Relaxed point defects in PtGe2O6 (Pbcn)

Each is one defect in a periodic cell, named by the atoms that it adds and removes. Nearby atoms may have rearranged, and its site needn't be the most stable one. Unless it was free, the lattice is the bulk crystal's, which may come from another functional.

One interstitial Cu atom (CuGe32O96Pt16, charge +1), loosely relaxed in r2SCAN:
145
Lattice="0 -10.8521 0 0 -5.4261 9.8475 -13.0604 0 0" pbc="T T T"
O -1.21 -8.664 0.315
O -5.328 -5.95 0.313
O -1.217 -3.233 0.313
O -5.333 -0.519 0.317
O -9.885 -8.776 0.416
O -5.439 -8.735 0.415
O -9.719 -6.06 0.418
O -1.121 -6.019 0.431
O -9.88 -3.338 0.438
O -5.427 -3.306 0.435
O -9.723 -0.634 0.418
O -1.107 -0.595 0.427
Ge -8.747 -10.029 1.235
Ge -4.324 -10.038 1.219
Pt -0.014 -10.001 1.235
Ge -10.863 -7.301 1.216
Pt -6.53 -7.283 1.222
Ge -2.224 -7.326 1.219
Ge -8.736 -4.601 1.237
Ge -4.313 -4.62 1.222
Pt -0.023 -4.574 1.228
Ge -10.858 -1.883 1.249
Pt -6.527 -1.858 1.234
Ge -2.228 -1.9 1.224
O -3.352 -11.496 2.044
O -3.196 -8.786 2.036
O -7.628 -8.73 2.034
O -3.348 -6.074 2.042
O -11.977 -6.014 2.035
O -3.191 -3.361 2.043
O -7.627 -3.303 2.042
O -11.965 -11.438 2.052
O -7.736 -11.374 2.132
O -11.87 -8.646 2.122
O -7.73 -5.944 2.135
O -11.878 -3.236 2.129
O -5.33 -10.31 2.772
O -1.22 -7.603 2.776
O -9.878 -7.45 2.846
O -5.323 -4.89 2.771
O -1.216 -2.175 2.777
O -9.711 -10.183 2.888
O -1.109 -10.23 2.889
O -5.426 -7.515 2.868
O -9.713 -4.765 2.865
O -1.115 -4.81 2.884
O -9.89 -2.068 2.858
O -5.429 -2.095 2.881
Ge -10.841 -8.878 3.643
Ge -8.741 -11.693 3.659
Pt -0.023 -11.688 3.687
Ge -4.318 -11.646 3.681
Pt -6.508 -8.956 3.671
Ge -2.244 -8.927 3.671
Pt -0.022 -6.262 3.683
Ge -8.731 -6.214 3.688
Ge -4.312 -6.212 3.677
Pt -6.519 -3.551 3.682
Ge -10.871 -3.539 3.666
Ge -2.228 -3.508 3.681
O -7.615 -12.969 4.487
O -3.2 -12.907 4.505
O -11.989 -10.21 4.494
O -3.362 -10.182 4.502
O -7.598 -7.506 4.49
O -3.203 -7.471 4.505
O -11.979 -4.83 4.495
O -3.354 -4.759 4.508
O -11.876 -13.056 4.588
O -7.691 -10.329 4.561
O -11.865 -7.591 4.6
O -7.724 -4.885 4.596
O -5.329 -11.378 5.24
O -1.238 -8.646 5.234
O -5.325 -5.94 5.233
O -1.22 -3.241 5.241
O -9.648 -11.695 5.293
O -1.166 -11.453 5.318
O -9.806 -8.684 5.269
O -5.433 -8.736 5.345
O -9.701 -6.068 5.33
O -1.125 -6.027 5.335
O -9.895 -3.436 5.314
O -5.431 -3.315 5.341
Ge -10.849 -12.901 6.137
Ge -2.245 -12.773 6.148
Pt -6.518 -12.73 6.147
Cu -10.663 -10.268 6.145
Ge -8.472 -9.999 6.148
Ge -4.316 -10.042 6.147
Pt -0.124 -10.007 6.148
Ge -2.242 -7.318 6.15
Ge -4.319 -4.612 6.148
Pt -0.03 -4.59 6.148
Ge -10.852 -7.275 6.153
Pt -6.501 -7.262 6.151
Ge -8.725 -4.628 6.156
O -12.047 -11.528 6.915
O -7.636 -14.161 6.955
O -3.197 -14.218 6.974
O -3.364 -11.507 6.966
O -3.195 -8.784 6.968
O -7.603 -8.675 6.995
O -3.361 -6.07 6.971
O -11.987 -6.027 6.958
O -11.875 -14.132 7.08
O -7.709 -11.381 7.084
O -11.858 -8.68 7.057
O -7.726 -5.949 7.071
O -1.218 -13.036 7.698
O -5.33 -10.301 7.705
O -1.212 -7.602 7.699
O -5.334 -4.878 7.703
O -5.435 -12.951 7.806
O -9.895 -12.897 7.791
O -1.163 -10.262 7.811
O -9.898 -7.462 7.8
O -5.424 -7.512 7.814
O -9.714 -4.762 7.796
O -1.123 -4.821 7.803
O -9.681 -10.146 7.911
Ge -10.85 -14.373 8.637
Pt -6.537 -14.395 8.61
Ge -2.226 -14.361 8.612
Ge -8.752 -11.65 8.645
Pt -0.035 -11.694 8.615
Ge -4.322 -11.646 8.608
Pt -6.511 -8.955 8.64
Ge -2.24 -8.922 8.615
Pt -0.02 -6.255 8.617
Ge -8.747 -6.214 8.628
Ge -4.321 -6.207 8.613
Ge -10.86 -8.896 8.683
O -11.978 -15.663 9.427
O -3.353 -15.611 9.432
O -7.638 -12.948 9.42
O -3.19 -12.9 9.428
O -11.994 -10.223 9.414
O -3.359 -10.183 9.429
O -7.631 -7.516 9.431
O -3.193 -7.465 9.432
O -7.741 -15.729 9.528
O -11.866 -13.017 9.515
O -7.716 -10.307 9.542
O -11.875 -7.578 9.545

One interstitial Cu atom (CuGe32O96Pt16, charge +3), loosely relaxed in r2SCAN:
145
Lattice="0 -10.8521 0 0 -5.4261 9.8475 -13.0604 0 0" pbc="T T T"
O -1.194 -8.661 0.313
O -5.338 -5.936 0.28
O -1.196 -3.238 0.322
O -5.322 -0.514 0.327
O -9.88 -8.78 0.413
O -5.43 -8.727 0.416
O -9.734 -6.061 0.413
O -1.108 -6.009 0.402
O -9.894 -3.347 0.404
O -5.436 -3.289 0.423
O -9.718 -0.639 0.424
O -1.097 -0.594 0.415
Ge -8.751 -10.034 1.241
Ge -4.307 -10.025 1.218
Pt -0.003 -10.001 1.221
Ge -10.856 -7.32 1.223
Pt -6.53 -7.274 1.21
Ge -2.208 -7.323 1.212
Ge -8.76 -4.597 1.232
Ge -4.315 -4.609 1.208
Pt -0.002 -4.575 1.221
Ge -10.857 -1.893 1.234
Ge -2.209 -1.898 1.217
Pt -6.533 -1.845 1.239
O -3.331 -11.493 2.03
O -11.955 -11.433 2.041
O -3.169 -8.778 2.039
O -7.63 -8.71 2.029
O -3.351 -6.073 2.023
O -11.969 -6.018 2.026
O -3.182 -3.36 2.031
O -7.639 -3.298 2.032
O -11.874 -8.659 2.117
O -7.744 -5.942 2.12
O -11.868 -3.236 2.13
O -7.726 -11.356 2.171
O -5.305 -10.302 2.786
O -1.196 -7.572 2.77
O -5.327 -4.896 2.762
O -1.198 -2.165 2.773
O -9.686 -10.168 2.91
O -1.089 -10.227 2.874
O -9.897 -7.47 2.861
O -5.415 -7.523 2.854
O -9.725 -4.756 2.863
O -1.102 -4.806 2.864
O -9.89 -2.051 2.868
O -5.426 -2.109 2.87
Ge -4.281 -11.678 3.635
Pt -6.522 -8.936 3.649
Ge -8.766 -11.683 3.686
Pt -0.002 -11.679 3.683
Ge -10.888 -8.913 3.664
Ge -2.181 -8.907 3.658
Ge -8.757 -6.217 3.674
Ge -4.299 -6.217 3.673
Pt -0.002 -6.24 3.676
Pt -6.53 -3.569 3.662
Ge -10.859 -3.51 3.686
Ge -2.211 -3.512 3.667
O -7.625 -12.966 4.487
O -3.164 -12.915 4.495
O -11.967 -10.228 4.49
O -3.284 -10.204 4.463
O -7.623 -7.509 4.483
O -3.196 -7.494 4.512
O -11.965 -4.809 4.495
O -3.336 -4.775 4.499
O -11.87 -13.023 4.589
O -11.887 -7.578 4.586
O -7.741 -4.89 4.586
O -7.753 -10.264 4.669
O -5.207 -11.472 5.25
O -1.205 -8.661 5.243
O -5.314 -5.971 5.239
O -1.189 -3.25 5.224
O -9.757 -11.496 5.316
O -1.095 -11.457 5.344
O -9.928 -8.729 5.301
O -9.728 -6.072 5.32
O -1.096 -6.011 5.329
O -9.884 -3.351 5.326
O -5.408 -3.366 5.309
O -5.45 -8.804 5.383
Pt -6.511 -12.844 6.139
Ge -2.181 -12.79 6.134
Ge -4.049 -10.055 6.113
Pt -0.002 -10.001 6.146
Ge -2.186 -7.3 6.14
Ge -8.771 -4.628 6.134
Pt -0.002 -4.573 6.145
Ge -10.88 -12.78 6.156
Cu -6.555 -10.307 6.203
Ge -9.02 -10.005 6.163
Ge -10.89 -7.287 6.151
Pt -6.544 -7.263 6.157
Ge -4.29 -4.64 6.151
O -7.638 -14.209 6.966
O -3.172 -14.217 6.961
O -11.965 -11.451 6.951
O -7.811 -11.478 7.032
O -3.299 -11.509 6.994
O -3.153 -8.754 6.982
O -11.862 -8.661 7.048
O -7.718 -8.693 6.983
O -3.338 -6.081 6.974
O -11.971 -6.003 6.965
O -11.868 -14.099 7.065
O -7.745 -5.951 7.053
O -1.192 -13.028 7.703
O -5.321 -10.263 7.66
O -1.187 -7.584 7.702
O -5.322 -4.888 7.704
O -5.418 -12.977 7.8
O -9.886 -12.9 7.791
O -9.762 -10.195 7.82
O -1.096 -10.228 7.801
O -9.907 -7.462 7.792
O -5.455 -7.497 7.819
O -9.719 -4.759 7.788
O -1.101 -4.812 7.794
Ge -10.848 -14.363 8.623
Pt -6.53 -14.415 8.623
Ge -2.206 -14.367 8.606
Ge -4.298 -11.689 8.617
Pt -0.001 -11.679 8.605
Ge -10.885 -8.899 8.633
Pt -6.559 -8.917 8.649
Ge -2.188 -8.918 8.621
Ge -8.77 -6.208 8.618
Ge -4.31 -6.214 8.621
Pt -0.005 -6.244 8.613
Ge -8.775 -11.667 8.659
O -11.964 -15.659 9.421
O -3.34 -15.611 9.43
O -7.632 -12.953 9.417
O -3.175 -12.911 9.427
O -11.973 -10.228 9.415
O -3.377 -10.176 9.387
O -7.656 -7.505 9.446
O -3.176 -7.476 9.428
O -7.741 -15.738 9.529
O -11.861 -13.015 9.511
O -7.759 -10.297 9.509
O -11.88 -7.577 9.531

One interstitial Cu atom (CuGe32O96Pt16, charge -1), loosely relaxed in r2SCAN:
145
Lattice="0 -10.8521 0 0 -5.4261 9.8475 -13.0604 0 0" pbc="T T T"
O -1.192 -8.669 0.312
O -5.331 -5.956 0.314
O -1.195 -3.224 0.321
O -5.333 -0.528 0.311
O -9.864 -8.79 0.43
O -5.436 -8.743 0.413
O -9.712 -6.073 0.424
O -1.097 -6.017 0.4
O -9.856 -3.357 0.439
O -5.433 -3.317 0.421
O -9.715 -0.646 0.429
O -1.09 -0.595 0.42
Ge -8.75 -10.051 1.247
Pt -13.045 -10.002 1.232
Ge -4.326 -10.037 1.208
Ge -10.837 -7.333 1.242
Pt -6.535 -7.291 1.222
Ge -2.204 -7.313 1.191
Pt -13.049 -4.576 1.22
Ge -8.74 -4.619 1.247
Ge -4.317 -4.612 1.208
Pt -6.532 -1.863 1.233
Ge -2.199 -1.884 1.225
Ge -10.841 -1.898 1.252
O -3.346 -11.498 2.021
O -11.941 -11.445 2.03
O -3.19 -8.772 2.002
O -7.636 -8.739 2.023
O -3.346 -6.072 2.021
O -11.955 -6.03 2.027
O -3.184 -3.362 2.021
O -7.625 -3.315 2.041
O -7.734 -5.951 2.148
O -7.738 -11.382 2.154
O -11.844 -8.664 2.153
O -11.849 -3.243 2.15
O -5.345 -10.32 2.748
O -1.2 -7.583 2.743
O -5.324 -4.887 2.762
O -1.21 -2.174 2.775
O -9.702 -10.184 2.887
O -1.076 -10.224 2.891
O -9.871 -7.471 2.882
O -5.436 -7.524 2.871
O -9.709 -4.762 2.883
O -1.093 -4.818 2.869
O -9.874 -2.051 2.888
O -5.427 -2.106 2.879
Ge -4.314 -11.664 3.646
Ge -2.213 -8.903 3.609
Ge -2.219 -3.535 3.647
Pt -13.037 -11.711 3.693
Ge -8.745 -11.652 3.708
Pt -6.553 -8.97 3.667
Ge -10.833 -8.931 3.705
Pt -13.046 -6.268 3.684
Ge -8.746 -6.217 3.701
Ge -4.321 -6.222 3.663
Pt -6.529 -3.555 3.692
Ge -10.844 -3.516 3.705
O -3.385 -10.167 4.384
O -7.631 -12.954 4.497
O -3.2 -12.928 4.486
O -11.902 -10.27 4.487
O -7.64 -7.514 4.49
O -3.19 -7.475 4.483
O -11.941 -4.83 4.5
O -3.353 -4.781 4.492
O -11.844 -13.051 4.619
O -7.737 -10.314 4.608
O -11.843 -7.609 4.619
O -7.736 -4.889 4.608
O -5.358 -11.394 5.204
O -1.226 -8.672 5.217
O -5.34 -5.96 5.221
O -1.207 -3.308 5.202
O -9.703 -11.517 5.347
O -9.862 -8.792 5.345
O -5.465 -8.707 5.316
O -9.707 -6.078 5.344
O -1.079 -6.05 5.341
O -9.862 -3.375 5.341
O -5.438 -3.337 5.35
O -1.045 -11.589 5.384
Ge -2.218 -12.918 6.136
Cu -2.36 -10.287 6.147
Ge -4.57 -10.028 6.146
Ge -2.216 -7.293 6.131
Ge -4.342 -4.645 6.134
Ge -10.824 -12.784 6.172
Pt -6.547 -12.738 6.154
Ge -8.752 -10.053 6.167
Pt -12.932 -10 6.15
Ge -10.818 -7.328 6.177
Pt -6.562 -7.274 6.155
Pt -13.036 -4.602 6.153
Ge -8.746 -4.623 6.166
O -3.185 -14.299 6.973
O -7.637 -14.179 6.964
O -3.439 -11.695 6.986
O -11.892 -11.484 6.983
O -7.634 -8.751 6.958
O -3.26 -8.706 7.02
O -3.369 -6.084 6.96
O -11.931 -6.041 6.974
O -11.836 -14.106 7.077
O -7.737 -11.383 7.071
O -11.795 -8.628 7.103
O -7.736 -5.939 7.079
O -1.211 -13.066 7.7
O -5.372 -10.34 7.734
O -1.207 -7.597 7.688
O -5.34 -4.899 7.699
O -5.451 -12.979 7.812
O -9.849 -12.921 7.813
O -9.697 -10.188 7.817
O -1.061 -10.2 7.816
O -9.832 -7.472 7.82
O -5.466 -7.518 7.812
O -9.706 -4.763 7.812
O -1.09 -4.837 7.803
Ge -10.834 -14.365 8.634
Pt -6.548 -14.412 8.619
Ge -2.195 -14.396 8.618
Pt -13.036 -11.699 8.608
Ge -8.746 -11.651 8.629
Ge -4.329 -11.697 8.631
Pt -6.56 -8.965 8.631
Ge -10.811 -8.924 8.649
Ge -2.213 -8.891 8.642
Pt -13.039 -6.27 8.618
Ge -8.744 -6.212 8.638
Ge -4.333 -6.224 8.603
O -11.95 -15.659 9.423
O -3.35 -15.626 9.425
O -7.633 -12.944 9.419
O -3.184 -12.926 9.433
O -11.946 -10.223 9.415
O -3.351 -10.193 9.405
O -7.637 -7.508 9.433
O -3.189 -7.462 9.441
O -7.739 -15.745 9.546
O -11.839 -13.035 9.538
O -7.735 -10.316 9.541
O -11.834 -7.597 9.546

One interstitial Cu atom (CuGe32O96Pt16, atomic moments summing to 0.9 μB), loosely relaxed in r2SCAN:
145
Lattice="0 -10.8521 0 0 -5.4261 9.8475 -13.0604 0 0" pbc="T T T"
O -1.212 -8.662 0.311
O -5.331 -5.948 0.306
O -1.215 -3.231 0.309
O -5.331 -0.519 0.315
O -9.88 -8.784 0.427
O -5.44 -8.734 0.416
O -9.715 -6.067 0.429
O -1.122 -6.012 0.421
O -9.877 -3.335 0.447
O -5.431 -3.303 0.431
O -9.714 -0.638 0.426
O -1.107 -0.595 0.427
Ge -8.747 -10.032 1.243
Ge -4.322 -10.036 1.215
Pt -0.015 -9.998 1.234
Ge -10.866 -7.306 1.222
Pt -6.534 -7.281 1.219
Ge -2.223 -7.315 1.207
Ge -8.74 -4.602 1.242
Ge -4.314 -4.616 1.214
Pt -0.021 -4.573 1.218
Pt -6.528 -1.855 1.233
Ge -2.225 -1.9 1.22
Ge -10.861 -1.879 1.256
O -3.355 -11.495 2.038
O -3.206 -8.776 2.024
O -7.625 -8.731 2.034
O -3.36 -6.069 2.031
O -11.979 -6.016 2.031
O -3.196 -3.358 2.035
O -7.623 -3.304 2.042
O -11.968 -11.434 2.051
O -7.736 -11.376 2.143
O -11.872 -8.646 2.126
O -7.734 -5.945 2.14
O -11.876 -3.238 2.132
O -5.332 -10.309 2.768
O -1.231 -7.587 2.758
O -5.333 -4.883 2.761
O -1.222 -2.172 2.774
O -9.71 -10.179 2.89
O -1.115 -10.217 2.89
O -9.883 -7.454 2.853
O -5.44 -7.511 2.869
O -9.715 -4.763 2.871
O -1.118 -4.805 2.876
O -9.889 -2.066 2.86
O -5.434 -2.091 2.884
Ge -8.75 -11.69 3.67
Pt -0.025 -11.69 3.697
Ge -4.317 -11.645 3.68
Pt -6.512 -8.958 3.677
Ge -10.855 -8.884 3.655
Ge -2.257 -8.91 3.66
Pt -0.028 -6.262 3.682
Ge -8.739 -6.216 3.693
Ge -4.328 -6.202 3.668
Ge -10.878 -3.535 3.677
Pt -6.522 -3.549 3.686
Ge -2.231 -3.506 3.677
O -7.615 -12.966 4.486
O -3.218 -12.915 4.496
O -11.99 -10.201 4.488
O -3.37 -10.181 4.495
O -7.6 -7.504 4.49
O -3.245 -7.458 4.484
O -11.981 -4.833 4.493
O -3.369 -4.753 4.499
O -11.869 -13.067 4.597
O -7.698 -10.33 4.572
O -11.864 -7.582 4.605
O -7.726 -4.887 4.596
O -5.332 -11.376 5.239
O -1.281 -8.6 5.19
O -5.338 -5.933 5.234
O -1.227 -3.25 5.232
O -9.661 -11.699 5.288
O -1.165 -11.477 5.323
O -9.811 -8.679 5.267
O -5.441 -8.743 5.349
O -9.699 -6.07 5.338
O -1.137 -6.024 5.325
O -9.887 -3.438 5.322
O -5.439 -3.316 5.345
Ge -2.233 -12.77 6.135
Pt -6.521 -12.726 6.145
Ge -4.311 -10.043 6.143
Ge -2.251 -7.317 6.125
Ge -4.319 -4.61 6.145
Pt -0.028 -4.596 6.145
Ge -10.85 -12.913 6.159
Cu -10.672 -10.276 6.163
Ge -8.484 -10.005 6.153
Pt -0.117 -9.975 6.15
Ge -10.848 -7.28 6.166
Pt -6.505 -7.265 6.15
Ge -8.724 -4.632 6.16
O -11.981 -11.593 6.931
O -7.624 -14.169 6.951
O -3.196 -14.216 6.968
O -3.365 -11.508 6.963
O -3.2 -8.783 6.966
O -7.601 -8.687 6.99
O -3.365 -6.07 6.964
O -11.983 -6.035 6.961
O -11.856 -14.162 7.094
O -7.712 -11.378 7.087
O -11.817 -8.655 7.084
O -7.717 -5.946 7.072
O -1.212 -13.038 7.691
O -5.333 -10.303 7.701
O -1.219 -7.595 7.686
O -5.331 -4.877 7.704
O -9.855 -12.928 7.806
O -5.437 -12.95 7.804
O -1.143 -10.26 7.812
O -9.866 -7.457 7.813
O -5.428 -7.51 7.815
O -9.701 -4.769 7.805
O -1.12 -4.824 7.801
O -9.682 -10.157 7.936
Ge -10.841 -14.381 8.645
Pt -6.536 -14.396 8.613
Ge -2.217 -14.358 8.604
Pt -0.013 -11.7 8.609
Ge -4.319 -11.643 8.602
Pt -6.514 -8.957 8.638
Ge -2.224 -8.928 8.602
Pt -0.017 -6.258 8.618
Ge -8.739 -6.213 8.633
Ge -4.316 -6.209 8.611
Ge -8.756 -11.655 8.651
Ge -10.85 -8.891 8.687
O -11.973 -15.668 9.431
O -3.352 -15.607 9.426
O -7.636 -12.947 9.417
O -3.191 -12.897 9.419
O -11.983 -10.221 9.415
O -3.362 -10.177 9.421
O -7.625 -7.514 9.432
O -3.189 -7.467 9.425
O -7.734 -15.73 9.537
O -11.854 -13.024 9.519
O -7.714 -10.31 9.55
O -11.868 -7.573 9.552

One interstitial Cu atom (CuGe32O96Pt16, charge +2, atomic moments summing to 1 μB), loosely relaxed in r2SCAN:
145
Lattice="0 -10.8521 0 0 -5.4261 9.8475 -13.0604 0 0" pbc="T T T"
O -1.198 -8.661 0.308
O -5.339 -5.935 0.281
O -1.198 -3.236 0.317
O -5.325 -0.513 0.323
O -9.878 -8.779 0.415
O -5.43 -8.727 0.415
O -9.73 -6.063 0.418
O -1.109 -6.01 0.404
O -9.892 -3.346 0.408
O -5.436 -3.289 0.422
O -9.714 -0.64 0.426
O -1.101 -0.592 0.414
Ge -8.753 -10.033 1.242
Ge -4.306 -10.025 1.215
Pt -0.003 -10.001 1.222
Ge -10.861 -7.319 1.228
Pt -6.531 -7.273 1.209
Ge -2.204 -7.321 1.207
Ge -8.762 -4.597 1.234
Ge -4.312 -4.608 1.206
Pt -0.002 -4.574 1.223
Ge -10.86 -1.891 1.239
Ge -2.203 -1.898 1.214
Pt -6.533 -1.845 1.24
O -3.335 -11.495 2.025
O -11.952 -11.431 2.042
O -3.172 -8.777 2.035
O -7.627 -8.712 2.026
O -3.354 -6.075 2.02
O -11.963 -6.014 2.03
O -3.184 -3.359 2.03
O -7.638 -3.299 2.031
O -11.871 -8.658 2.122
O -7.743 -5.941 2.124
O -11.864 -3.233 2.136
O -7.727 -11.356 2.169
O -5.306 -10.303 2.783
O -1.198 -7.574 2.764
O -5.326 -4.894 2.76
O -1.2 -2.167 2.768
O -9.686 -10.166 2.908
O -1.093 -10.229 2.873
O -9.893 -7.47 2.864
O -5.418 -7.521 2.855
O -9.719 -4.753 2.869
O -1.106 -4.81 2.865
O -5.428 -2.106 2.871
O -9.886 -2.049 2.873
Ge -4.278 -11.678 3.632
Ge -8.765 -11.675 3.688
Pt -0.002 -11.679 3.683
Ge -10.889 -8.916 3.668
Pt -6.524 -8.939 3.651
Ge -2.178 -8.906 3.654
Ge -8.758 -6.217 3.676
Ge -4.299 -6.218 3.671
Pt -0.001 -6.242 3.677
Pt -6.531 -3.565 3.662
Ge -10.863 -3.51 3.69
Ge -2.206 -3.513 3.664
O -7.631 -12.966 4.487
O -3.163 -12.916 4.491
O -11.967 -10.227 4.491
O -3.286 -10.202 4.459
O -7.624 -7.51 4.482
O -3.196 -7.494 4.508
O -11.96 -4.811 4.497
O -3.341 -4.773 4.495
O -11.868 -13.024 4.594
O -11.881 -7.58 4.592
O -7.739 -4.89 4.589
O -7.751 -10.27 4.663
O -5.201 -11.474 5.245
O -1.207 -8.661 5.238
O -5.316 -5.971 5.236
O -1.19 -3.251 5.219
O -9.759 -11.499 5.317
O -1.097 -11.457 5.344
O -9.923 -8.733 5.306
O -9.723 -6.074 5.325
O -1.099 -6.011 5.328
O -9.883 -3.352 5.33
O -5.41 -3.363 5.311
O -5.454 -8.815 5.381
Pt -6.514 -12.836 6.136
Ge -2.175 -12.792 6.131
Ge -4.043 -10.059 6.113
Pt -0.003 -10.001 6.147
Ge -2.183 -7.3 6.136
Ge -8.771 -4.626 6.136
Ge -4.29 -4.641 6.149
Pt -0.003 -4.575 6.147
Ge -10.883 -12.78 6.16
Cu -6.55 -10.302 6.196
Ge -9.02 -10.014 6.17
Ge -10.891 -7.287 6.155
Pt -6.547 -7.265 6.153
O -7.638 -14.202 6.965
O -3.173 -14.219 6.958
O -11.964 -11.45 6.951
O -7.819 -11.465 7.037
O -3.297 -11.514 6.99
O -3.154 -8.754 6.979
O -7.719 -8.697 6.984
O -3.344 -6.084 6.969
O -11.967 -6.003 6.966
O -11.866 -14.099 7.068
O -11.858 -8.66 7.051
O -7.743 -5.948 7.057
O -1.193 -13.032 7.699
O -5.314 -10.269 7.656
O -1.19 -7.586 7.699
O -5.323 -4.887 7.7
O -5.417 -12.973 7.798
O -9.887 -12.902 7.795
O -9.765 -10.192 7.827
O -1.1 -10.23 7.8
O -9.905 -7.461 7.796
O -5.459 -7.498 7.817
O -9.715 -4.756 7.792
O -1.106 -4.816 7.793
Ge -10.854 -14.361 8.626
Pt -6.531 -14.412 8.623
Ge -2.203 -14.368 8.603
Ge -4.298 -11.681 8.615
Pt -0.001 -11.68 8.606
Ge -10.891 -8.899 8.639
Pt -6.558 -8.924 8.648
Ge -2.185 -8.921 8.62
Ge -8.771 -6.207 8.62
Ge -4.31 -6.215 8.618
Pt -0.005 -6.244 8.613
Ge -8.779 -11.667 8.659
O -11.962 -15.659 9.421
O -3.345 -15.609 9.425
O -7.63 -12.948 9.415
O -3.178 -12.909 9.423
O -11.972 -10.228 9.416
O -3.375 -10.175 9.389
O -7.656 -7.506 9.445
O -3.178 -7.475 9.425
O -7.74 -15.738 9.531
O -11.859 -13.016 9.519
O -7.76 -10.299 9.513
O -11.877 -7.576 9.537
